Relaxed structures from a DFT study of the reaction Mo(N(CH3)2)4* → Mo(N(CH3)2)3* + N(CH3)2* on Mo(110) precovered with 11.4 O per nm²

They can include metastable forms and reference structures, such as a clean host or a free molecule. Learned potentials proposed many of the starting structures, and made any amorphous part.

A slab (Mo100O20), relaxed in rev-vdW-DF2 with the first 50 atoms held:
120
Lattice="13.6343 0 0 -4.5448 12.8545 0 0 0 25" pbc="T T F"
Mo 0 0 6
Mo 2.727 0 6
Mo 5.454 0 6
Mo 8.181 0 6
Mo 10.907 0 6
Mo -0.909 2.571 6
Mo 1.818 2.571 6
Mo 4.545 2.571 6
Mo 7.272 2.571 6
Mo 9.998 2.571 6
Mo -1.818 5.142 6
Mo 0.909 5.142 6
Mo 3.636 5.142 6
Mo 6.363 5.142 6
Mo 9.089 5.142 6
Mo -2.727 7.713 6
Mo 0 7.713 6
Mo 2.727 7.713 6
Mo 5.454 7.713 6
Mo 8.181 7.713 6
Mo -3.636 10.284 6
Mo -0.909 10.284 6
Mo 1.818 10.284 6
Mo 4.545 10.284 6
Mo 7.272 10.284 6
Mo 0.909 1.286 8.226
Mo 3.636 1.286 8.226
Mo 6.363 1.286 8.226
Mo 9.089 1.286 8.226
Mo 11.816 1.286 8.226
Mo 0 3.856 8.226
Mo 2.727 3.856 8.226
Mo 5.454 3.856 8.226
Mo 8.181 3.856 8.226
Mo 10.907 3.856 8.226
Mo -0.909 6.427 8.226
Mo 1.818 6.427 8.226
Mo 4.545 6.427 8.226
Mo 7.272 6.427 8.226
Mo 9.999 6.427 8.226
Mo -1.818 8.998 8.226
Mo 0.909 8.998 8.226
Mo 3.636 8.998 8.226
Mo 6.363 8.998 8.226
Mo 9.089 8.998 8.226
Mo -2.727 11.569 8.226
Mo 0 11.569 8.226
Mo 2.727 11.569 8.226
Mo 5.454 11.569 8.226
Mo 8.181 11.569 8.226
Mo 1.823 2.594 10.448
Mo -1.825 5.21 10.45
Mo -2.742 7.77 10.412
Mo 7.307 10.234 10.44
Mo -3.643 10.34 10.445
Mo 3.674 12.762 10.445
Mo -0.014 0.042 10.473
Mo 2.732 0.012 10.476
Mo 4.561 2.539 10.466
Mo 7.31 2.486 10.46
Mo 10.046 2.55 10.462
Mo -0.916 2.609 10.482
Mo 0.913 5.142 10.469
Mo 3.653 5.107 10.467
Mo 6.404 5.057 10.463
Mo 9.126 5.12 10.454
Mo 5.493 7.621 10.465
Mo -0.001 7.721 10.457
Mo 2.744 7.662 10.463
Mo 8.218 7.684 10.452
Mo 1.829 10.241 10.465
Mo 4.581 10.181 10.451
Mo -0.918 10.289 10.463
Mo 0.921 12.82 10.467
Mo 6.419 12.815 10.49
Mo -0.944 6.603 12.577
Mo -1.77 9.136 12.641
Mo 9.204 0.855 12.651
Mo 6.474 1.101 12.725
Mo 3.735 1.277 12.727
Mo 0.988 1.454 12.664
Mo 8.301 3.436 12.681
Mo 5.569 3.676 12.724
Mo 2.813 3.846 12.716
Mo -0.013 4.025 12.668
Mo 10.869 4.156 12.666
Mo 7.417 6.008 12.683
Mo 4.65 6.241 12.724
Mo 1.858 6.45 12.723
Mo 10.009 6.733 12.667
Mo 6.524 8.572 12.68
Mo 3.769 8.812 12.72
Mo 1.03 9.014 12.656
Mo 9.089 9.31 12.662
Mo 5.613 11.125 12.665
Mo 2.867 11.394 12.716
Mo 0.11 11.562 12.711
Mo -2.679 11.695 12.661
Mo 11.733 1.633 12.835
Mo 8.187 11.906 12.811
O 9.193 5.096 13.646
O 8.302 7.663 13.646
O 10.084 2.52 13.676
O 7.41 10.242 13.654
O 6.219 12.783 13.706
O 0.301 5.671 13.832
O -1.374 10.675 13.849
O 7.801 0.142 13.919
O 5.028 0.309 13.928
O 2.241 0.418 13.861
O 13.166 0.706 13.851
O 6.905 2.718 13.92
O 4.106 2.897 13.923
O 1.279 3.098 13.867
O 6 5.294 13.913
O 3.174 5.481 13.907
O 5.102 7.868 13.909
O 2.262 8.066 13.9
O 4.189 10.428 13.905
O 1.392 10.584 13.894
